Relaxed structures: P63/mmc Ti(0001) on P-3m1 La2O2S(0001)

13 cells of Ti(0001) on 7 of La2O2S(0001), with [52-70] along [5-4-10]; the film is strained by +1.2% and +1.2% in the plane and −0.7% along its normal. The learned potential PET-MAD placed the film on the substrate, for up to three pairs of terminations. DFT then relaxed up to 6 Å on each side of the interface, with the rest of the substrate held and the rest of the film rigid, and the same atoms of each slab alone.

The interface (La42O42S21Ti65), relaxed in r2SCAN+rVV10:
170
Lattice="-2.0212 10.5025 0 -8.0848 -7.0017 0 0 0 43.2" pbc="T T F"
O -8.09 -4.671 6.58
O -6.069 -1.17 6.58
O -2.026 -1.17 6.58
O -8.09 2.33 6.58
O -4.048 2.33 6.58
O -6.069 5.831 6.58
O -2.026 5.831 6.58
La -8.091 -2.337 7.149
La -4.048 -2.337 7.149
La -6.07 1.164 7.149
La -2.027 1.164 7.149
La -8.091 4.665 7.149
La -4.048 4.665 7.149
La -2.027 8.166 7.149
S -6.069 -3.5 9.116
S -8.09 0 9.116
S -4.047 0 9.116
S -0.005 0.001 9.116
S -6.069 3.501 9.116
S -2.026 3.501 9.116
S -4.047 7.002 9.116
La -8.092 -4.671 11.073
La -6.071 -1.17 11.073
La -2.028 -1.17 11.073
La -8.092 2.331 11.073
La -4.049 2.331 11.073
La -6.071 5.832 11.073
La -2.028 5.832 11.073
O -8.085 -2.334 11.705
O -4.042 -2.334 11.705
O -6.064 1.167 11.705
O -2.021 1.167 11.705
O -8.085 4.668 11.705
O -4.042 4.668 11.705
O -2.021 8.169 11.705
O -8.085 -4.668 13.486
O -6.064 -1.167 13.486
O -2.021 -1.167 13.486
O -8.085 2.334 13.486
O -4.042 2.334 13.486
O -6.064 5.835 13.486
O -2.021 5.835 13.486
La -8.085 -2.334 14.12
La -4.042 -2.334 14.12
La -6.064 1.167 14.12
La -2.021 1.167 14.12
La -8.085 4.668 14.12
La -4.042 4.668 14.12
La -2.021 8.169 14.12
S -6.064 -3.501 16.061
S -8.085 0 16.061
S -4.042 0 16.061
S 0 0 16.061
S -6.064 3.501 16.061
S -2.021 3.501 16.061
S -4.042 7.002 16.061
La -8.085 -4.668 18.002
La -6.064 -1.167 18.002
La -2.021 -1.167 18.002
La -8.085 2.334 18.002
La -4.042 2.334 18.002
La -6.064 5.835 18.002
La -2.021 5.835 18.002
O -8.085 -2.334 18.637
O -4.042 -2.334 18.637
O -6.064 1.167 18.637
O -2.021 1.167 18.637
O -8.085 4.668 18.637
O -4.042 4.668 18.637
O -2.021 8.169 18.637
O -8.085 -4.668 20.417
O -6.064 -1.167 20.417
O -2.021 -1.167 20.417
O -8.085 2.334 20.417
O -4.042 2.334 20.417
O -6.064 5.835 20.417
O -2.021 5.835 20.417
La -8.092 -2.334 21.049
La -2.015 8.177 21.046
La -4.047 -2.331 21.053
La -6.048 1.166 21.051
La -2.023 1.169 21.072
La -8.088 4.66 21.05
La -4.043 4.664 21.05
S -4.021 7.016 22.947
S -6.13 -3.507 22.977
S -8.013 0.028 22.965
S -0.02 -0.013 23.025
S -6.024 3.444 22.962
S -4.041 0.028 23.077
S -2.092 3.498 23.084
La -6.084 5.783 24.71
La -1.939 5.973 24.723
La -8.095 -4.654 24.895
La -6.062 -1.244 24.864
La -2.045 -1.218 24.908
La -8.022 2.369 24.853
La -4.16 2.327 24.992
O -4.023 -2.486 25.433
O -8.155 4.692 25.497
O -8.307 -1.911 26.225
O -1.74 8.03 26.167
O -6.55 0.819 26.283
O -3.557 5.445 26.357
O -0.837 0.245 26.566
Ti -4.148 -2.756 27.343
Ti -8.254 -0.008 27.309
Ti -7.815 5.024 27.38
Ti -1.914 4.521 27.491
Ti -3.183 7.213 27.542
Ti -9.667 2.607 27.588
Ti -7.108 -2.744 27.668
Ti -5.344 -0.155 27.719
Ti -6.5 2.402 27.694
Ti -4.897 4.819 27.68
Ti -2.402 -0.513 27.844
Ti -0.717 1.805 27.856
Ti -3.552 2.154 27.964
Ti -1.732 6.298 29.734
Ti -6.959 -0.959 29.811
Ti -8.15 1.621 29.803
Ti -4.746 6.613 29.825
Ti -7.27 -6.169 29.857
Ti -5.647 -3.73 29.872
Ti -8.67 -3.389 29.896
Ti -4.031 -1.3 29.914
Ti -3.429 3.982 29.885
Ti -6.418 4.116 29.921
Ti -2.981 8.953 29.892
Ti -2.195 1.093 29.999
Ti -5.202 1.431 29.961
Ti -4.106 -2.966 32.169
Ti -7.06 -2.697 32.169
Ti -2.396 -0.543 32.169
Ti -5.35 -0.273 32.169
Ti -8.304 -0.004 32.169
Ti -0.686 1.881 32.169
Ti -3.64 2.15 32.169
Ti -6.594 2.42 32.169
Ti -9.548 2.689 32.169
Ti -1.929 4.574 32.169
Ti -4.884 4.843 32.169
Ti -7.838 5.112 32.169
Ti -3.173 7.267 32.169
Ti -7.371 -6.109 34.512
Ti -5.661 -3.685 34.512
Ti -8.615 -3.416 34.512
Ti -3.95 -1.262 34.512
Ti -6.904 -0.992 34.512
Ti -2.24 1.162 34.512
Ti -5.194 1.431 34.512
Ti -8.148 1.701 34.512
Ti -3.484 3.855 34.512
Ti -6.438 4.124 34.512
Ti -1.774 6.279 34.512
Ti -4.728 6.548 34.512
Ti -3.018 8.972 34.512
Ti -4.114 -2.975 36.666
Ti -7.068 -2.706 36.666
Ti -2.403 -0.552 36.666
Ti -5.357 -0.282 36.666
Ti -8.311 -0.013 36.666
Ti -0.693 1.872 36.666
Ti -3.647 2.141 36.666
Ti -6.601 2.411 36.666
Ti -9.555 2.68 36.666
Ti -1.937 4.565 36.666
Ti -4.891 4.834 36.666
Ti -7.845 5.104 36.666
Ti -3.181 7.258 36.666

The strained slab of P63/mmc Ti(0001) alone (Ti65), relaxed in r2SCAN+rVV10:
65
Lattice="-2.0212 10.5025 0 -8.0848 -7.0017 0 0 0 22.4" pbc="T T F"
Ti -4.109 -2.99 6.732
Ti -7.063 -2.72 6.732
Ti -2.399 -0.566 6.732
Ti -5.353 -0.297 6.732
Ti -8.307 -0.027 6.732
Ti -0.689 1.858 6.732
Ti -3.643 2.127 6.732
Ti -6.597 2.396 6.732
Ti -9.551 2.666 6.732
Ti -1.932 4.551 6.732
Ti -4.886 4.82 6.732
Ti -7.84 5.089 6.732
Ti -3.176 7.244 6.732
Ti -7.375 -6.128 8.862
Ti -5.665 -3.704 8.862
Ti -8.619 -3.435 8.862
Ti -3.955 -1.281 8.862
Ti -6.909 -1.011 8.862
Ti -2.244 1.143 8.862
Ti -5.199 1.412 8.862
Ti -8.153 1.682 8.862
Ti -3.488 3.836 8.862
Ti -6.442 4.105 8.862
Ti -1.778 6.26 8.862
Ti -4.732 6.529 8.862
Ti -3.022 8.952 8.862
Ti -4.105 -2.982 11.196
Ti -7.059 -2.712 11.196
Ti -2.395 -0.558 11.196
Ti -5.348 -0.289 11.196
Ti -8.303 -0.019 11.196
Ti -0.684 1.866 11.196
Ti -3.638 2.135 11.196
Ti -6.592 2.404 11.196
Ti -9.546 2.674 11.196
Ti -1.928 4.559 11.196
Ti -4.882 4.828 11.196
Ti -7.836 5.097 11.196
Ti -3.172 7.252 11.196
Ti -7.369 -6.124 13.539
Ti -5.659 -3.7 13.539
Ti -8.613 -3.431 13.539
Ti -3.949 -1.277 13.539
Ti -6.903 -1.008 13.539
Ti -2.239 1.147 13.539
Ti -5.193 1.416 13.539
Ti -8.147 1.685 13.539
Ti -3.482 3.84 13.539
Ti -6.436 4.109 13.539
Ti -1.772 6.263 13.539
Ti -4.726 6.533 13.539
Ti -3.016 8.956 13.539
Ti -4.112 -2.99 15.692
Ti -7.066 -2.721 15.692
Ti -2.402 -0.567 15.692
Ti -5.356 -0.297 15.692
Ti -8.31 -0.028 15.692
Ti -0.692 1.857 15.692
Ti -3.646 2.126 15.692
Ti -6.6 2.396 15.692
Ti -9.554 2.665 15.692
Ti -1.935 4.55 15.692
Ti -4.889 4.819 15.692
Ti -7.843 5.088 15.692
Ti -3.179 7.243 15.692
